Relaxed structures from a DFT study of the reaction O-H* + Hf(NEtMe)4 → O-Hf(NEtMe)3* + HNEtMe (first ligand exchange) on hydroxylated monoclinic HfO2(-111), with 2.3 terminal OH and 2.3 bridging OH per nm²

They can include metastable forms and reference structures, such as a clean host or a free molecule. Learned potentials proposed many of the starting structures, and made any amorphous part.

A slab (C9H35Hf37N3O78), relaxed in r2SCAN+rVV10 with the first 45 atoms held:
162
Lattice="11.8704 0 0 -4.9449 11.0328 0 0 0 32.5" pbc="T T F"
H 5.751 0.775 6.004
H 0.148 4.439 6
H 6.411 8.122 6.001
O 6.536 0.742 6.556
O 0.933 4.409 6.553
O 7.196 8.091 6.554
H 7.313 2.317 6.789
H 1.708 5.995 6.787
H -3.897 9.674 6.787
O 7.827 3.063 7.194
O 2.221 6.74 7.193
O -3.384 10.418 7.194
O 10.59 0.437 7.717
O 4.985 4.115 7.717
O -0.62 7.793 7.717
O 4.18 0.523 7.891
O -1.425 4.201 7.891
O 4.84 7.878 7.891
O 1.743 1.992 8.309
Hf 9.5 2.307 8.263
O 8.008 5.67 8.308
Hf 3.895 5.984 8.263
O 2.403 9.348 8.307
Hf -1.71 9.662 8.263
Hf 6.26 0.164 8.485
O 8.253 0.694 8.528
Hf 3.756 2.563 8.468
Hf 0.655 3.841 8.484
O 2.648 4.372 8.528
Hf -1.849 6.241 8.467
Hf 6.92 7.519 8.484
O -2.957 8.05 8.527
Hf 4.416 9.918 8.467
Hf 0.508 0.409 8.787
Hf 6.774 4.087 8.787
Hf 1.168 7.764 8.787
O 5.817 2.115 9.188
O 0.213 5.793 9.187
O 6.478 9.47 9.187
O -0.555 2.245 9.378
O 5.71 5.923 9.378
O 0.105 9.6 9.378
O 8.502 3.201 9.729
O 2.897 6.879 9.728
O -2.708 10.556 9.728
O 3.697 2.757 10.429
O -1.908 6.454 10.44
O 4.362 10.118 10.432
O 6.608 0.146 10.789
O 1.006 3.826 10.788
O 7.286 7.506 10.802
O 0.207 0.292 10.939
O 6.474 3.981 10.936
O 0.865 7.663 10.949
Hf 5.494 1.971 11.287
Hf -0.129 5.669 11.319
Hf 6.159 9.328 11.293
Hf -0.27 2.276 11.53
Hf 6.001 5.963 11.538
O 4.223 0.414 11.625
O -1.386 4.084 11.603
O 4.885 7.773 11.607
Hf 0.386 9.64 11.605
O 9.623 1.677 11.666
Hf 8.511 3.489 11.747
O 4.019 5.365 11.665
Hf 2.901 7.181 11.743
O -1.582 9.032 11.7
Hf -2.687 10.841 11.755
Hf 8.36 0.119 11.974
Hf 2.757 3.806 11.959
Hf -2.815 7.451 12.025
O 1.775 1.782 12.345
O 8.037 5.468 12.363
O 2.428 9.161 12.354
O 7.225 1.944 12.504
O 1.631 5.637 12.501
O -3.966 9.305 12.524
O 4.563 3.016 12.825
O 5.21 10.358 12.839
O -1.064 6.639 12.888
O -0.279 2.541 13.558
O 5.983 6.223 13.568
O 0.36 9.905 13.639
O 8.799 3.484 13.893
O 3.209 7.203 13.899
O 2.422 3.681 14.036
O -2.389 10.877 13.977
O -3.161 7.336 14.142
O 3.098 11.03 14.075
Hf 1.467 1.688 14.473
Hf 7.73 5.347 14.486
Hf 2.101 9.045 14.487
O 6.25 8.753 14.727
O 5.598 1.425 14.812
Hf 7.596 1.929 14.796
Hf 4.503 3.253 14.772
O 0.002 5.047 14.806
Hf 1.991 5.601 14.767
Hf -3.648 9.296 14.762
Hf 5.14 10.565 14.798
O 0.228 0.102 14.985
Hf -1.267 3.438 15.03
O 6.516 3.785 15.001
Hf -1.103 6.828 14.965
Hf 4.991 7.158 15.02
O 0.921 7.435 14.983
Hf -0.617 10.92 15.223
O 9.67 1.563 15.422
O 4.065 5.263 15.397
O 3.252 1.759 15.497
O 9.488 5.244 15.531
O -1.512 8.924 15.48
O 3.924 9.016 15.564
O 0.427 2.686 16.09
O 6.678 6.4 16.104
O 1.19 10.096 16.08
H 0.958 3.446 16.457
H 7.187 7.152 16.476
H 1.711 10.84 16.483
O 1.775 4.93 16.703
O -3.786 8.781 16.727
O 7.36 1.367 16.752
H 1.806 0.615 17.224
H 8.19 1.325 17.234
H 2.615 4.845 17.165
N -0.978 6.938 17.372
H 1.137 6.941 17.396
H 0.423 8.511 17.398
Hf -2.078 8.785 17.615
N -1.221 10.805 17.567
H 3.461 2.535 17.737
H -2.3 5.365 17.808
C 0.318 7.507 17.84
C 2.55 0.587 18.024
H -0.581 4.938 17.951
C -1.326 5.728 18.126
H 5.321 0.953 18.373
H 0.665 10.258 18.376
C 2.855 2.01 18.475
C -0.103 11.013 18.516
H 1.916 2.553 18.588
H 7.964 7 18.7
H 2.061 0.074 18.869
H 6.456 8.96 18.862
H -1.371 5.92 19.202
C 0.555 7.569 19.348
H 3.376 2.032 19.432
H 1.469 8.138 19.529
N -2.764 8.55 19.544
C 7.973 7.625 19.604
H -0.452 10.96 19.554
C 6.614 8.308 19.723
H 0.7 6.573 19.766
H 5.811 7.567 19.751
H -0.258 8.046 19.899
H 8.118 6.922 20.44
H 6.545 8.908 20.632
C -2.462 9.112 20.839
H -1.568 9.737 20.794
H -3.272 9.744 21.231
H -2.275 8.327 21.588

A slab (C9H35Hf37N3O78), relaxed in r2SCAN+rVV10 with the first 45 atoms held:
162
Lattice="11.8704 0 0 -4.9449 11.0328 0 0 0 32.5" pbc="T T F"
H 5.751 0.775 6.004
H 0.148 4.439 6
H 6.411 8.122 6.001
O 6.536 0.742 6.556
O 0.933 4.409 6.553
O 7.196 8.091 6.554
H 7.313 2.317 6.789
H 1.708 5.995 6.787
H -3.897 9.674 6.787
O 7.827 3.063 7.194
O 2.221 6.74 7.193
O -3.384 10.418 7.194
O 10.59 0.437 7.717
O 4.985 4.115 7.717
O -0.62 7.793 7.717
O 4.18 0.523 7.891
O -1.425 4.201 7.891
O 4.84 7.878 7.891
O 1.743 1.992 8.309
Hf 9.5 2.307 8.263
O 8.008 5.67 8.308
Hf 3.895 5.984 8.263
O 2.403 9.348 8.307
Hf -1.71 9.662 8.263
Hf 6.26 0.164 8.485
O 8.253 0.694 8.528
Hf 3.756 2.563 8.468
Hf 0.655 3.841 8.484
O 2.648 4.372 8.528
Hf -1.849 6.241 8.467
Hf 6.92 7.519 8.484
O -2.957 8.05 8.527
Hf 4.416 9.918 8.467
Hf 0.508 0.409 8.787
Hf 6.774 4.087 8.787
Hf 1.168 7.764 8.787
O 5.817 2.115 9.188
O 0.213 5.793 9.187
O 6.478 9.47 9.187
O -0.555 2.245 9.378
O 5.71 5.923 9.378
O 0.105 9.6 9.378
O 8.502 3.201 9.729
O 2.897 6.879 9.728
O -2.708 10.556 9.728
O 3.698 2.757 10.429
O -1.907 6.458 10.442
O 4.36 10.115 10.433
O 6.608 0.143 10.788
O 1.005 3.829 10.789
O 7.286 7.506 10.805
O 0.206 0.291 10.94
O 6.475 3.981 10.937
O 0.864 7.663 10.948
Hf 5.496 1.971 11.285
Hf -0.131 5.67 11.322
Hf 6.158 9.328 11.293
Hf -0.27 2.277 11.531
Hf 6.001 5.963 11.536
O 4.225 0.413 11.626
O -1.387 4.084 11.597
O 4.883 7.773 11.611
Hf 0.387 9.638 11.603
O 9.624 1.675 11.664
Hf 8.513 3.487 11.748
O 4.018 5.368 11.664
Hf 2.899 7.182 11.744
O -1.581 9.03 11.699
Hf -2.685 10.84 11.751
Hf 8.359 0.117 11.975
Hf 2.756 3.81 11.957
Hf -2.812 7.449 12.031
O 1.779 1.784 12.335
O 8.039 5.467 12.364
O 2.423 9.159 12.361
O 7.226 1.942 12.501
O 1.628 5.641 12.505
O -3.965 9.304 12.525
O 4.568 3.019 12.82
O 5.206 10.358 12.837
O -1.065 6.634 12.899
O -0.275 2.549 13.556
O 5.982 6.219 13.566
O 0.357 9.896 13.644
O 8.807 3.477 13.893
O 3.197 7.203 13.907
O 2.425 3.688 14.033
O -2.386 10.874 13.969
O 3.095 11.025 14.08
O -3.162 7.339 14.152
Hf 1.475 1.689 14.457
Hf 7.731 5.344 14.481
Hf 2.097 9.039 14.499
O 6.246 8.75 14.715
O 5.61 1.419 14.808
Hf 7.603 1.925 14.8
Hf 4.514 3.256 14.763
O 0.006 5.047 14.83
Hf 1.99 5.604 14.781
Hf -3.657 9.302 14.754
Hf 5.137 10.565 14.796
O 0.226 0.103 14.958
Hf -1.261 3.437 15.043
O 6.524 3.782 15.004
Hf -1.111 6.821 14.988
Hf 4.99 7.158 15.015
O 0.918 7.433 15.033
Hf -0.618 10.92 15.208
O 9.681 1.558 15.422
O 4.076 5.262 15.391
O 3.273 1.762 15.469
O 9.48 5.237 15.521
O -1.525 8.935 15.491
O 3.923 9.015 15.567
O 0.464 2.664 16.065
O 6.677 6.402 16.103
O 1.167 10.08 16.1
H 0.99 3.407 16.455
H 7.181 7.153 16.477
H 1.697 10.821 16.494
O 1.828 4.933 16.722
O -3.832 8.846 16.744
O 7.376 1.361 16.753
H 2.693 4.861 17.137
H 8.208 1.319 17.231
H 1.665 0.502 17.286
N -1.118 6.918 17.353
H -1.509 3.848 17.455
H 0.472 8.327 17.456
H 2.815 1.773 17.602
Hf -2.122 8.846 17.599
N -1.302 10.861 17.608
C 2.521 0.769 17.918
H 9.088 5.778 17.929
H 0.953 6.696 17.851
C 0.133 7.412 17.963
H 0.002 4.569 18.053
H 5.212 1.153 18.192
C -1.073 4.509 18.215
C -1.733 5.883 18.216
H 0.648 10.475 18.343
C 4.796 0.173 18.459
H 7.527 7.379 18.94
H 0 7.613 19.039
H -1.259 3.999 19.163
H -1.724 6.262 19.245
C 2.038 0.848 19.363
H 1.159 1.498 19.38
H 4.518 0.204 19.515
N -2.703 8.525 19.552
H 6.571 9.549 19.596
C 7.899 7.866 19.848
H -3.196 10.908 19.757
H 2.781 1.293 20.026
C 6.814 8.809 20.361
H -0.983 9.268 20.505
H 8.066 7.059 20.58
H 5.905 8.253 20.602
C -1.936 8.789 20.749
H -1.708 7.862 21.299
H 7.129 9.338 21.262
H -2.453 9.46 21.451

A slab (C9H35Hf37N3O78), relaxed in r2SCAN+rVV10 with the first 45 atoms held:
162
Lattice="11.8704 0 0 -4.9449 11.0328 0 0 0 32.5" pbc="T T F"
H 5.751 0.775 6.004
H 0.148 4.439 6
H 6.411 8.122 6.001
O 6.536 0.742 6.556
O 0.933 4.409 6.553
O 7.196 8.091 6.554
H 7.313 2.317 6.789
H 1.708 5.995 6.787
H -3.897 9.674 6.787
O 7.827 3.063 7.194
O 2.221 6.74 7.193
O -3.384 10.418 7.194
O 10.59 0.437 7.717
O 4.985 4.115 7.717
O -0.62 7.793 7.717
O 4.18 0.523 7.891
O -1.425 4.201 7.891
O 4.84 7.878 7.891
O 1.743 1.992 8.309
Hf 9.5 2.307 8.263
O 8.008 5.67 8.308
Hf 3.895 5.984 8.263
O 2.403 9.348 8.307
Hf -1.71 9.662 8.263
Hf 6.26 0.164 8.485
O 8.253 0.694 8.528
Hf 3.756 2.563 8.468
Hf 0.655 3.841 8.484
O 2.648 4.372 8.528
Hf -1.849 6.241 8.467
Hf 6.92 7.519 8.484
O -2.957 8.05 8.527
Hf 4.416 9.918 8.467
Hf 0.508 0.409 8.787
Hf 6.774 4.087 8.787
Hf 1.168 7.764 8.787
O 5.817 2.115 9.188
O 0.213 5.793 9.187
O 6.478 9.47 9.187
O -0.555 2.245 9.378
O 5.71 5.923 9.378
O 0.105 9.6 9.378
O 8.502 3.201 9.729
O 2.897 6.879 9.728
O -2.708 10.556 9.728
O 3.699 2.757 10.428
O -1.907 6.458 10.442
O 4.36 10.115 10.433
O 6.608 0.141 10.788
O 1.005 3.829 10.788
O 7.287 7.506 10.805
O 0.206 0.29 10.94
O 6.475 3.982 10.936
O 0.864 7.664 10.948
Hf 5.496 1.97 11.284
Hf -0.133 5.671 11.324
Hf 6.159 9.328 11.294
Hf -0.269 2.276 11.528
Hf 6.001 5.964 11.537
O 4.225 0.412 11.627
O -1.387 4.084 11.597
O 4.884 7.773 11.611
Hf 0.387 9.638 11.605
O 9.624 1.674 11.663
Hf 8.512 3.486 11.747
O 4.018 5.369 11.664
Hf 2.899 7.183 11.744
O -1.582 9.03 11.699
Hf -2.685 10.839 11.751
Hf 8.358 0.116 11.976
Hf 2.756 3.81 11.955
Hf -2.812 7.449 12.034
O 1.781 1.783 12.334
O 8.039 5.468 12.365
O 2.423 9.159 12.363
O 7.226 1.94 12.499
O 1.628 5.643 12.503
O -3.966 9.303 12.53
O 4.57 3.021 12.818
O 5.206 10.354 12.839
O -1.066 6.636 12.9
O -0.274 2.547 13.551
O 5.982 6.221 13.567
O 0.356 9.895 13.645
O 8.805 3.477 13.89
O 3.197 7.205 13.907
O 2.425 3.689 14.028
O -2.386 10.873 13.971
O 3.095 11.025 14.081
O -3.162 7.338 14.158
Hf 1.476 1.692 14.456
Hf 7.732 5.343 14.483
Hf 2.094 9.04 14.504
O 6.25 8.75 14.73
O 5.611 1.419 14.809
Hf 7.601 1.924 14.801
Hf 4.515 3.26 14.761
O 0.004 5.047 14.819
Hf 1.987 5.603 14.777
Hf -3.653 9.302 14.763
Hf 5.138 10.564 14.797
O 0.227 0.103 14.957
Hf -1.263 3.435 15.032
O 6.525 3.781 15.004
Hf -1.111 6.82 14.994
Hf 4.988 7.158 15.017
O 0.918 7.432 15.036
Hf -0.624 10.922 15.208
O 9.683 1.558 15.419
O 4.074 5.264 15.391
O 3.274 1.769 15.463
O 9.481 5.231 15.527
O -1.52 8.932 15.496
O 3.921 9.016 15.569
O 0.46 2.67 16.059
O 6.676 6.396 16.103
O 1.16 10.081 16.108
H 0.981 3.417 16.454
H 7.178 7.14 16.492
H 1.694 10.82 16.498
O 1.819 4.923 16.714
O 7.383 1.358 16.753
O -3.815 8.852 16.758
H 1.633 0.523 17.147
H 2.683 4.851 17.13
H 8.218 1.318 17.228
H -1.167 3.923 17.445
N -1.108 6.919 17.362
H 2.744 1.78 17.62
H 0.429 8.387 17.559
Hf -2.112 8.846 17.616
N -1.347 10.887 17.573
H 1 6.745 17.706
C 2.437 0.758 17.852
H 9.122 5.722 17.873
H 5.14 1.269 17.994
C 0.158 7.394 17.959
C -1.728 5.888 18.226
C -1.012 4.553 18.325
C 4.741 0.322 18.378
H 0.066 4.665 18.442
H 0.611 10.632 18.356
H 7.231 6.877 18.812
H 6.625 8.534 18.847
H 0.083 7.449 19.052
H -1.408 3.986 19.17
H -1.805 6.3 19.24
C 1.834 0.748 19.255
H 1.05 1.509 19.277
H 4.458 0.478 19.421
C 6.966 7.707 19.471
H -3.554 10.82 19.513
N -2.575 8.597 19.617
H 2.56 1.009 20.026
H 6.135 7.378 20.097
H -0.646 9.347 20.073
C 8.135 8.119 20.344
C -1.54 8.959 20.569
H 8.429 7.267 20.982
H 7.8 8.903 21.047
H -1.227 8.098 21.181
H -1.887 9.741 21.262

A slab (C9H35Hf37N3O78), relaxed in r2SCAN+rVV10 with the first 45 atoms held:
162
Lattice="11.8704 0 0 -4.9449 11.0328 0 0 0 32.5" pbc="T T F"
H 5.751 0.775 6.004
H 0.148 4.439 6
H 6.411 8.122 6.001
O 6.536 0.742 6.556
O 0.933 4.409 6.553
O 7.196 8.091 6.554
H 7.313 2.317 6.789
H 1.708 5.995 6.787
H -3.897 9.674 6.787
O 7.827 3.063 7.194
O 2.221 6.74 7.193
O -3.384 10.418 7.194
O 10.59 0.437 7.717
O 4.985 4.115 7.717
O -0.62 7.793 7.717
O 4.18 0.523 7.891
O -1.425 4.201 7.891
O 4.84 7.878 7.891
O 1.743 1.992 8.309
Hf 9.5 2.307 8.263
O 8.008 5.67 8.308
Hf 3.895 5.984 8.263
O 2.403 9.348 8.307
Hf -1.71 9.662 8.263
Hf 6.26 0.164 8.485
O 8.253 0.694 8.528
Hf 3.756 2.563 8.468
Hf 0.655 3.841 8.484
O 2.648 4.372 8.528
Hf -1.849 6.241 8.467
Hf 6.92 7.519 8.484
O -2.957 8.05 8.527
Hf 4.416 9.918 8.467
Hf 0.508 0.409 8.787
Hf 6.774 4.087 8.787
Hf 1.168 7.764 8.787
O 5.817 2.116 9.188
O 0.213 5.793 9.187
O 6.478 9.47 9.187
O -0.556 2.245 9.378
O 5.71 5.923 9.378
O 0.104 9.6 9.378
O 8.502 3.201 9.728
O 2.897 6.879 9.728
O -2.708 10.556 9.728
O 3.696 2.757 10.43
O -1.909 6.453 10.439
O 4.363 10.118 10.433
O 6.607 0.144 10.789
O 1.006 3.824 10.788
O 7.286 7.507 10.803
O 0.207 0.292 10.94
O 6.474 3.981 10.936
O 0.865 7.663 10.948
Hf 5.494 1.971 11.286
Hf -0.129 5.669 11.317
Hf 6.159 9.329 11.293
Hf -0.269 2.275 11.531
Hf 6 5.963 11.536
O 4.222 0.414 11.627
O -1.386 4.083 11.603
O 4.884 7.773 11.605
Hf 0.386 9.639 11.605
O 9.623 1.676 11.664
Hf 8.511 3.487 11.747
O 4.019 5.365 11.664
Hf 2.901 7.18 11.743
O -1.584 9.032 11.698
Hf -2.687 10.84 11.755
Hf 8.359 0.118 11.974
Hf 2.756 3.807 11.961
Hf -2.816 7.452 12.025
O 1.776 1.782 12.347
O 8.037 5.468 12.363
O 2.429 9.161 12.353
O 7.224 1.943 12.501
O 1.63 5.638 12.501
O -3.967 9.306 12.53
O 4.563 3.017 12.825
O 5.21 10.356 12.842
O -1.063 6.64 12.883
O -0.28 2.538 13.56
O 5.982 6.225 13.567
O 0.361 9.901 13.64
O 8.798 3.478 13.892
O 3.209 7.202 13.9
O 2.422 3.684 14.039
O -2.39 10.873 13.981
O -3.162 7.339 14.142
O 3.097 11.03 14.076
Hf 1.468 1.688 14.472
Hf 7.728 5.345 14.482
Hf 2.104 9.044 14.485
O 6.253 8.752 14.739
O 5.599 1.424 14.812
Hf 7.596 1.926 14.798
Hf 4.503 3.253 14.771
O 0.003 5.044 14.802
Hf 1.989 5.605 14.776
Hf -3.649 9.295 14.77
Hf 5.14 10.566 14.8
O 0.229 0.101 14.988
Hf -1.268 3.438 15.03
O 6.516 3.783 14.999
Hf -1.102 6.825 14.957
Hf 4.99 7.157 15.02
O 0.925 7.435 14.993
Hf -0.617 10.922 15.223
O 9.672 1.562 15.424
O 4.065 5.262 15.401
O 3.254 1.76 15.492
O 9.486 5.244 15.514
O -1.511 8.92 15.479
O 3.925 9.016 15.564
O 0.431 2.686 16.09
O 6.678 6.393 16.103
O 1.189 10.09 16.081
H 0.958 3.444 16.46
H 7.19 7.137 16.484
H 1.71 10.829 16.489
O 1.775 4.954 16.718
O 7.364 1.367 16.754
O -3.782 8.793 16.756
H 1.809 0.61 17.221
H 8.195 1.327 17.235
H 2.619 4.855 17.168
N -0.988 6.9 17.33
H 0.496 8.417 17.28
H -0.738 4.823 17.565
Hf -2.063 8.77 17.602
N -1.213 10.806 17.553
H 3.462 2.543 17.711
H 1.105 6.846 17.741
H -2.365 5.429 17.873
C 0.249 7.516 17.853
C 2.561 0.59 18.013
C -1.308 5.638 18.039
H 5.354 0.941 18.329
H 0.655 10.24 18.396
C 2.865 2.017 18.454
C -0.096 11.02 18.502
H 1.923 2.556 18.573
H 2.088 0.079 18.868
H 0.162 7.775 18.92
H 7.571 7.519 18.974
H 3.392 2.045 19.407
C -1.01 5.59 19.531
H 6.777 9.808 19.485
H -0.46 11.011 19.535
N -2.6 8.581 19.585
H 0.06 5.626 19.738
H -1.387 4.645 19.928
C 7.944 8.033 19.867
H -1.502 6.405 20.061
C 6.915 9.078 20.286
H 5.95 8.61 20.493
H 8.03 7.261 20.649
H -0.848 9.153 20.596
C -1.902 8.948 20.799
H 7.227 9.61 21.186
H -2.317 9.844 21.281
H -1.938 8.138 21.543

A slab (C9H35Hf37N3O78), relaxed in r2SCAN+rVV10 with the first 45 atoms held:
162
Lattice="11.8704 0 0 -4.9449 11.0328 0 0 0 32.5" pbc="T T F"
H 5.751 0.775 6.004
H 0.148 4.439 6
H 6.411 8.122 6.001
O 6.536 0.742 6.556
O 0.933 4.409 6.553
O 7.196 8.091 6.554
H 7.313 2.317 6.789
H 1.708 5.995 6.787
H -3.897 9.674 6.787
O 7.827 3.063 7.194
O 2.221 6.74 7.193
O -3.384 10.418 7.194
O 10.59 0.437 7.717
O 4.985 4.115 7.717
O -0.62 7.793 7.717
O 4.18 0.523 7.891
O -1.425 4.201 7.891
O 4.84 7.878 7.891
O 1.743 1.992 8.309
Hf 9.5 2.307 8.263
O 8.008 5.67 8.308
Hf 3.895 5.984 8.263
O 2.403 9.348 8.307
Hf -1.71 9.662 8.263
Hf 6.26 0.164 8.485
O 8.253 0.694 8.528
Hf 3.756 2.563 8.468
Hf 0.655 3.841 8.484
O 2.648 4.372 8.528
Hf -1.849 6.241 8.467
Hf 6.92 7.519 8.484
O -2.957 8.05 8.527
Hf 4.416 9.918 8.467
Hf 0.508 0.409 8.787
Hf 6.774 4.087 8.787
Hf 1.168 7.764 8.787
O 5.817 2.115 9.188
O 0.213 5.793 9.187
O 6.478 9.47 9.187
O -0.555 2.245 9.378
O 5.71 5.923 9.378
O 0.105 9.6 9.378
O 8.502 3.201 9.729
O 2.897 6.879 9.728
O -2.708 10.556 9.728
O 3.698 2.757 10.428
O -1.907 6.458 10.442
O 4.361 10.115 10.433
O 6.608 0.142 10.788
O 1.005 3.829 10.788
O 7.287 7.506 10.805
O 0.206 0.29 10.94
O 6.475 3.981 10.936
O 0.864 7.664 10.948
Hf 5.495 1.971 11.286
Hf -0.132 5.671 11.323
Hf 6.159 9.328 11.293
Hf -0.27 2.276 11.528
Hf 6.001 5.963 11.537
O 4.225 0.413 11.627
O -1.387 4.084 11.599
O 4.884 7.773 11.611
Hf 0.388 9.638 11.605
O 9.623 1.674 11.663
Hf 8.512 3.486 11.747
O 4.018 5.368 11.664
Hf 2.899 7.182 11.744
O -1.582 9.031 11.699
Hf -2.685 10.84 11.751
Hf 8.358 0.116 11.976
Hf 2.756 3.81 11.956
Hf -2.812 7.449 12.033
O 1.78 1.784 12.334
O 8.038 5.467 12.366
O 2.425 9.159 12.361
O 7.226 1.941 12.499
O 1.628 5.642 12.503
O -3.964 9.303 12.529
O 4.567 3.018 12.821
O 5.207 10.356 12.837
O -1.066 6.637 12.9
O -0.274 2.545 13.551
O 5.981 6.218 13.568
O 0.359 9.893 13.643
O 8.803 3.477 13.89
O 3.196 7.203 13.908
O 2.424 3.689 14.029
O -2.386 10.879 13.972
O 3.095 11.025 14.08
O -3.163 7.334 14.156
Hf 1.476 1.693 14.457
Hf 7.731 5.343 14.484
Hf 2.094 9.039 14.501
O 6.249 8.749 14.725
O 5.609 1.423 14.812
Hf 7.601 1.925 14.799
Hf 4.511 3.262 14.766
O 0.002 5.046 14.815
Hf 1.985 5.604 14.779
Hf -3.654 9.3 14.758
Hf 5.139 10.563 14.796
O 0.228 0.102 14.961
Hf -1.265 3.432 15.03
O 6.523 3.783 15.005
Hf -1.112 6.819 14.992
Hf 4.988 7.157 15.016
O 0.916 7.431 15.039
Hf -0.623 10.929 15.208
O 9.686 1.558 15.416
O 4.071 5.265 15.396
O 3.268 1.777 15.481
O 9.483 5.229 15.529
O -1.523 8.932 15.485
O 3.922 9.015 15.567
O 0.458 2.671 16.061
O 6.676 6.397 16.104
O 1.164 10.08 16.103
H 0.985 3.418 16.451
H 7.184 7.14 16.488
H 1.699 10.811 16.5
O 1.806 4.925 16.715
O 7.398 1.366 16.753
O -3.817 8.839 16.751
H 1.595 0.378 17.145
H 2.666 4.852 17.139
H 8.241 1.324 17.214
H -0.86 4.104 17.411
N -1.115 6.937 17.37
H 0.442 8.386 17.545
N -1.308 10.887 17.52
Hf -2.102 8.861 17.6
H 2.584 1.708 17.713
C 2.412 0.635 17.824
H 5.206 1.253 17.835
H 9.119 5.719 17.825
H 0.983 6.739 17.753
C 0.149 7.411 17.972
C -1.755 5.913 18.228
C 4.764 0.381 18.337
C -1.003 4.605 18.369
H 0.603 10.656 18.356
H 2.059 0.438 18.841
H -0.001 4.744 18.776
H -1.557 3.928 19.023
H 7.319 8.051 19.024
H 0.061 7.503 19.063
H -1.891 6.332 19.232
N -2.632 8.666 19.591
C 4.425 0.781 19.768
H 3.813 1.682 19.812
C 7.853 8.338 19.934
H 7.018 10.331 19.914
H 5.356 0.991 20.298
H -1.046 11.024 20.303
H -0.752 8.868 20.519
H 7.841 7.456 20.595
C 7.092 9.483 20.598
C -1.788 8.629 20.767
H 6.08 9.17 20.864
H -1.793 7.63 21.236
H -2.101 9.343 21.541
H -4.287 9.823 21.511
